Relaxed point defects in Ca7V3N9 (P21/m)

Each is one defect in a periodic cell, named by the atoms that it adds and removes. Nearby atoms may have rearranged, and its site needn't be the most stable one. Unless it was free, the lattice is the bulk crystal's, which may come from another functional.

Ti in place of one V atom (Ca28N36TiV11, charge -1), loosely relaxed in HSE06:
76
Lattice="-5.8037 0 -8.9518 6.2667 0 -8.9474 6.0352 -9.9391 0.0022" pbc="T T T"
Ca 3.91 -5.643 -16.457
Ca 0.848 -0.841 -16.389
V 3.137 -2.486 -15.394
N 3.173 -7.453 -14.896
N 5.649 -8.864 -14.799
N 5.649 -6.044 -14.797
N 2.591 -3.923 -14.534
N 2.571 -1.051 -14.536
V 4.703 -7.454 -14.066
Ca 4.888 -4.171 -13.538
Ca -1.147 -0.797 -13.541
Ca 7.892 -9.119 -13.336
Ca 1.825 -5.76 -13.339
V 2.029 -2.48 -12.794
N 4.154 -8.897 -12.313
N 4.153 -6.009 -12.313
N 1.074 -3.884 -12.057
N 1.072 -1.073 -12.061
N 3.564 -2.483 -11.965
V 3.584 -7.453 -11.472
N 1.64 -7.454 -11.372
N 7.669 -7.453 -11.345
Ca -0.259 -2.481 -10.793
Ca 5.776 -2.488 -10.791
Ca 5.88 -9.101 -10.469
Ca -0.155 -5.804 -10.474
Ca 5.883 -5.803 -10.471
Ca 2.818 -4.297 -10.398
Ca -3.217 -0.671 -10.399
Ca 2.829 -0.651 -10.42
N 4.14 -7.451 -9.598
V 2.218 -7.454 -9.538
V 8.242 -7.453 -9.509
N 10.172 -7.453 -9.543
N -1.163 -4.018 -9.144
N 4.865 -4.015 -9.144
N -1.169 -0.953 -9.147
N 4.87 -0.951 -9.142
N 1.623 -8.993 -8.782
N 7.66 -8.996 -8.764
N 1.624 -5.914 -8.783
N 7.66 -5.911 -8.763
V -1.761 -2.484 -8.378
V 4.272 -2.484 -8.376
N -3.683 -2.48 -8.325
N 2.35 -2.489 -8.322
Ca 9.713 -9.265 -7.505
Ca 3.675 -9.239 -7.464
Ca 3.677 -5.671 -7.467
Ca 6.626 -4.161 -7.399
Ca 0.618 -4.129 -7.439
Ca 0.591 -0.807 -7.401
Ca 0.735 -7.453 -7.109
Ca 6.752 -7.454 -7.104
N -1.189 -2.498 -6.547
N 4.845 -2.47 -6.545
V 2.904 -2.481 -6.444
N 5.496 -8.942 -5.873
N 2.848 -7.454 -5.941
N 5.497 -5.964 -5.875
N 2.336 -3.913 -5.582
N 2.36 -1.042 -5.586
Ti 4.49 -7.451 -5.056
Ca 4.662 -4.175 -4.588
Ca -1.372 -0.794 -4.59
Ca 7.628 -9.147 -4.387
Ca 1.626 -5.788 -4.39
V 1.799 -2.489 -3.844
N 3.905 -8.919 -3.29
N 3.908 -5.992 -3.293
N 0.842 -3.895 -3.11
N 0.842 -1.084 -3.108
N 3.333 -2.485 -3.015
V 3.341 -7.455 -2.469
Ca 5.648 -9.103 -1.521
Ca 2.597 -4.316 -1.467

Ti in place of one V atom (Ca28N36TiV11, atomic moments summing to 0.9 μB), loosely relaxed in HSE06:
76
Lattice="-5.8037 0 -8.9518 6.2667 0 -8.9474 6.0352 -9.9391 0.0022" pbc="T T T"
Ca 3.904 -5.638 -16.468
Ca 0.83 -0.846 -16.379
V 3.138 -2.475 -15.399
N 3.159 -7.447 -14.903
N 5.645 -8.857 -14.801
N 5.643 -6.037 -14.819
N 2.583 -1.032 -14.55
N 2.585 -3.906 -14.532
V 4.698 -7.44 -14.091
Ca 4.892 -4.158 -13.553
Ca -1.142 -0.807 -13.555
Ca 1.815 -5.733 -13.368
Ca 7.894 -9.121 -13.328
V 2.037 -2.489 -12.792
N 4.189 -6.041 -12.358
N 4.166 -8.896 -12.33
N 1.074 -1.082 -12.066
N 1.082 -3.892 -12.048
N 3.569 -2.493 -11.961
V 3.611 -7.459 -11.523
N 7.666 -7.454 -11.352
N 1.706 -7.448 -11.337
Ca -0.254 -2.482 -10.79
Ca 5.783 -2.484 -10.787
Ca 5.911 -9.139 -10.48
Ca -0.177 -5.782 -10.458
Ca 5.912 -5.768 -10.484
Ca 2.811 -4.288 -10.381
Ca -3.22 -0.674 -10.395
Ca 2.827 -0.66 -10.419
N 4.106 -7.448 -9.695
V 2.215 -7.45 -9.513
V 8.243 -7.453 -9.518
N 10.176 -7.452 -9.547
N -1.166 -4.014 -9.144
N 4.862 -4.017 -9.148
N 4.87 -0.951 -9.14
N -1.175 -0.949 -9.15
N 1.625 -8.959 -8.765
N 7.654 -8.992 -8.771
N 1.624 -5.944 -8.763
N 7.653 -5.915 -8.773
V -1.765 -2.479 -8.377
V 4.272 -2.487 -8.375
N -3.686 -2.463 -8.328
N 2.35 -2.505 -8.327
Ca 9.708 -9.265 -7.507
Ca 3.651 -9.306 -7.391
Ca 3.653 -5.601 -7.394
Ca 6.623 -4.164 -7.405
Ca 0.596 -4.121 -7.427
Ca 0.587 -0.802 -7.408
Ca 0.738 -7.454 -7.08
Ca 6.746 -7.453 -7.107
N -1.19 -2.49 -6.548
V 2.907 -2.488 -6.451
N 4.847 -2.477 -6.546
N 5.496 -8.944 -5.866
N 2.861 -7.451 -5.939
N 5.497 -5.96 -5.866
N 2.347 -3.926 -5.594
N 2.36 -1.052 -5.592
Ti 4.496 -7.452 -5.042
Ca 4.665 -4.166 -4.569
Ca -1.37 -0.8 -4.571
Ca 7.617 -9.175 -4.417
Ca 1.629 -5.786 -4.381
V 1.804 -2.486 -3.844
N 3.921 -8.911 -3.286
N 3.921 -5.995 -3.289
N 0.841 -3.89 -3.114
N 0.849 -1.08 -3.106
N 3.336 -2.48 -3.014
V 3.34 -7.453 -2.467
Ca 5.625 -9.122 -1.503
Ca 2.595 -4.307 -1.47

Ti in place of one V atom (Ca28N36TiV11, charge +1), loosely relaxed in HSE06:
76
Lattice="-5.8037 0 -8.9518 6.2667 0 -8.9474 6.0352 -9.9391 0.0022" pbc="T T T"
Ca 3.905 -5.632 -16.421
Ca 0.864 -0.772 -16.368
V 3.123 -2.473 -15.388
N 3.193 -7.429 -14.855
N 5.719 -8.851 -14.797
N 5.7 -6.047 -14.779
N 2.514 -3.934 -14.583
N 2.558 -1.037 -14.519
V 4.743 -7.453 -14.051
Ca 4.929 -4.177 -13.536
Ca -1.136 -0.832 -13.547
Ca 7.781 -9.212 -13.236
Ca 2.004 -5.76 -13.249
V 2.004 -2.496 -12.807
N 4.227 -8.891 -12.313
N 4.171 -6.019 -12.313
N 1.057 -3.91 -12.089
N 3.546 -2.502 -11.991
N 1.057 -1.101 -12.041
V 3.614 -7.471 -11.467
N 1.663 -7.482 -11.413
N 7.639 -7.457 -11.315
Ca -0.282 -2.505 -10.793
Ca 5.784 -2.478 -10.814
Ca 5.892 -5.784 -10.494
Ca 5.877 -9.125 -10.445
Ca -0.17 -5.789 -10.45
Ca 2.798 -4.234 -10.436
Ca -3.237 -0.723 -10.374
Ca 2.811 -0.672 -10.399
V 2.205 -7.451 -9.566
N 4.126 -7.447 -9.596
N 10.127 -7.516 -9.511
V 8.195 -7.448 -9.459
N 4.888 -3.971 -9.214
N -1.181 -4.008 -9.12
N -1.163 -0.945 -9.118
N 4.874 -0.927 -9.136
N 1.582 -5.926 -8.814
N 1.66 -8.962 -8.74
N 7.602 -8.961 -8.69
N 7.626 -5.907 -8.702
V -1.761 -2.472 -8.351
V 4.292 -2.463 -8.392
N 2.374 -2.548 -8.333
N -3.677 -2.45 -8.325
Ca 3.6 -5.428 -7.741
Ca 3.819 -9.118 -7.593
Ca 6.695 -4.007 -7.565
Ca 9.732 -9.211 -7.51
Ca 0.585 -4.121 -7.421
Ca 0.63 -0.825 -7.375
Ca 0.807 -7.405 -7.084
Ca 6.687 -7.412 -7.062
N 4.864 -2.567 -6.56
N -1.2 -2.511 -6.521
V 2.928 -2.488 -6.455
N 3.391 -7.09 -6.038
N 4.732 -6.292 -6.022
N 5.65 -9.026 -5.734
N 2.301 -3.882 -5.554
N 2.439 -1.037 -5.621
Ti 4.627 -7.779 -4.778
Ca 4.592 -4.241 -4.609
Ca -1.374 -0.91 -4.571
Ca 7.72 -9.199 -4.369
Ca 1.65 -5.752 -4.35
V 1.819 -2.532 -3.847
N 3.846 -8.952 -3.303
N 3.911 -6.013 -3.175
N 0.849 -3.924 -3.089
N 0.867 -1.122 -3.131
N 3.353 -2.522 -3.019
V 3.285 -7.461 -2.405
Ca 5.644 -9.106 -1.498
Ca 2.608 -4.319 -1.457
